Relaxed structures: CdS0.125Te0.875/CdSe0.1875Te0.8125 on CdTe(110)

Each layer is strained to the substrate's lattice, and an alloy is one quasirandom cell.

A superlattice of the two layers (Cd64S4Se6Te54), relaxed in r2SCAN:
128
Lattice="9.232 0 0 0 13.056 0 0 0 36.0342" pbc="T T T"
Cd 4.619 6.471 1.147
Cd 9.224 6.512 1.082
Cd 4.613 0.033 1.158
Te 2.282 4.859 1.216
Te 6.944 4.851 1.157
Te 2.274 11.51 1.164
Te 6.96 11.503 1.215
Cd 0.009 0.168 1.341
S 0.039 1.706 3.443
Te 4.59 1.73 3.414
Cd 7.092 3.117 3.411
Te 0.023 8.113 3.404
Te 4.59 8.115 3.435
Cd 6.923 9.726 3.425
Cd 2.308 9.773 3.376
Cd 2.158 3.251 3.569
Cd 0.003 0.133 5.502
S 2.28 4.855 5.632
Te 6.942 4.897 5.601
Cd 4.442 6.324 5.631
Cd 0.164 6.362 5.637
Te 2.273 11.483 5.615
Te 6.962 11.485 5.632
Cd 4.617 13.048 5.628
Cd 2.294 3.387 7.762
Te 0.031 1.683 7.881
Te 4.577 1.695 7.876
Cd 6.926 3.252 7.875
Te 0.022 8.129 7.855
Te 4.594 8.122 7.858
Cd 2.297 9.806 7.893
Cd 6.936 9.772 7.885
Cd 4.607 0.027 10.164
Te 2.282 4.854 10.195
Te 6.946 4.861 10.182
Cd 0.002 6.514 10.156
Cd 4.61 6.469 10.159
Te 2.274 11.495 10.16
Te 6.961 11.488 10.168
Cd 0.017 0.166 10.302
S 0.039 1.692 12.412
Te 4.596 1.716 12.428
Cd 7.095 3.109 12.41
Te 4.598 8.131 12.427
Cd 2.312 9.781 12.389
Cd 6.923 9.757 12.419
Cd 2.16 3.237 12.547
Te 0.02 8.133 12.456
Cd 0.007 0.145 14.489
S 2.282 4.844 14.618
Te 6.943 4.883 14.6
Cd 4.443 6.311 14.599
Te 2.277 11.497 14.623
Te 6.961 11.489 14.646
Cd 4.618 0.013 14.665
Cd 0.165 6.348 14.66
Te 0.048 1.725 16.849
Cd 2.296 3.459 16.806
Te 4.575 8.067 16.839
Cd 6.937 9.687 16.842
Te 4.563 1.729 16.916
Cd 6.927 3.271 16.9
Te 0.045 8.075 16.903
Cd 2.301 9.771 16.858
Se 2.269 4.897 19.09
Cd 4.501 6.392 19.139
Te 2.273 11.426 19.142
Te 6.963 11.418 19.094
Cd 4.614 13.008 19.129
Cd 0.007 0.073 19.165
Te 6.954 4.935 19.171
Cd 0.106 6.496 19.244
Cd 2.218 3.251 21.223
Se 0.025 1.665 21.326
Te 4.6 1.68 21.35
Te 4.605 8.165 21.334
Cd 7.022 9.684 21.339
Cd 7.024 3.161 21.356
Se 0.011 8.152 21.359
Cd 2.211 9.69 21.373
Cd 0.009 0.097 23.516
Te 2.273 4.895 23.548
Cd 0.007 6.591 23.53
Te 6.959 4.908 23.582
Cd 4.612 6.485 23.591
Te 2.272 11.447 23.584
Te 6.958 11.443 23.572
Cd 4.608 13.042 23.601
Te 0.018 1.674 25.879
Te 4.59 1.677 25.88
Cd 6.929 3.276 25.878
Cd 2.291 3.365 25.942
Te 0.015 8.146 25.887
Te 4.601 8.139 25.89
Cd 2.3 9.802 25.871
Cd 6.933 9.777 25.87
Se 2.269 4.907 28.143
Cd 4.513 6.4 28.144
Cd 4.617 13.019 28.134
Cd 9.231 0.079 28.219
Te 6.951 4.922 28.162
Cd 0.09 6.5 28.195
Te 2.272 11.443 28.164
Te 6.96 11.437 28.155
Cd 2.217 3.263 30.278
Se 0.015 8.137 30.331
Se 0.025 1.68 30.375
Te 4.596 1.693 30.355
Cd 7.021 3.171 30.375
Te 4.6 8.15 30.363
Cd 2.209 9.684 30.376
Cd 7.021 9.659 30.358
Cd 0.005 0.082 32.546
Cd 0.004 6.607 32.523
Te 2.272 4.912 32.591
Te 6.959 4.922 32.601
Cd 4.613 6.502 32.646
Te 2.271 11.434 32.595
Te 6.96 11.435 32.577
Cd 4.611 13.017 32.583
Te 4.613 1.638 34.862
Te 9.228 1.626 34.931
Cd 2.293 3.268 34.905
Cd 6.93 3.261 34.875
Te 4.623 8.197 34.93
Te 9.225 8.201 34.856
Cd 2.297 9.836 34.922
Cd 6.936 9.864 34.934
